Relaxed crystal structures

CsRa4B3N6 (Im-3m), relaxed in r2SCAN:
{"group": "Im-3m", "cell": {"a": 8.425}, "sites": [["Cs", "2a", 0, 0, 0], ["Ra", "8c", 0.25, 0.25, 0.25], ["B", "6b", 0, 0.5, 0.5], ["N", "12e", 0.3404, 0, 0]]}

Cs4BiB3N6 (Im-3m), relaxed in r2SCAN:
{"group": "Im-3m", "cell": {"a": 8.253}, "sites": [["Bi", "2a", 0, 0, 0], ["Cs", "8c", 0.25, 0.25, 0.25], ["B", "6b", 0, 0.5, 0.5], ["N", "12e", 0.336, 0, 0]]}

K4NbB3N6 (Im-3m), relaxed in r2SCAN:
{"group": "Im-3m", "cell": {"a": 7.265}, "sites": [["Nb", "2a", 0, 0, 0], ["K", "8c", 0.25, 0.25, 0.25], ["B", "6b", 0, 0.5, 0.5], ["N", "12e", 0.3117, 0, 0]]}

Na4NbB3N6 (Im-3m), relaxed in r2SCAN:
{"group": "Im-3m", "cell": {"a": 6.889}, "sites": [["Nb", "2a", 0, 0, 0], ["Na", "8c", 0.25, 0.25, 0.25], ["B", "6b", 0, 0.5, 0.5], ["N", "12e", 0.3058, 0, 0]]}

KPb4B3N6 (Im-3m), relaxed in r2SCAN:
{"group": "Im-3m", "cell": {"a": 7.752}, "sites": [["K", "2a", 0, 0, 0], ["Pb", "8c", 0.25, 0.25, 0.25], ["B", "6b", 0, 0.5, 0.5], ["N", "12e", 0.3276, 0, 0]]}

RbRa4B3N6 (Im-3m), relaxed in r2SCAN:
{"group": "Im-3m", "cell": {"a": 8.303}, "sites": [["Rb", "2a", 0, 0, 0], ["Ra", "8c", 0.25, 0.25, 0.25], ["B", "6b", 0, 0.5, 0.5], ["N", "12e", 0.3378, 0, 0]]}

NaRa4B3N6 (Im-3m), relaxed in r2SCAN:
{"group": "Im-3m", "cell": {"a": 8.112}, "sites": [["Na", "2a", 0, 0, 0], ["Ra", "8c", 0.25, 0.25, 0.25], ["B", "6b", 0, 0.5, 0.5], ["N", "12e", 0.3335, 0, 0]]}
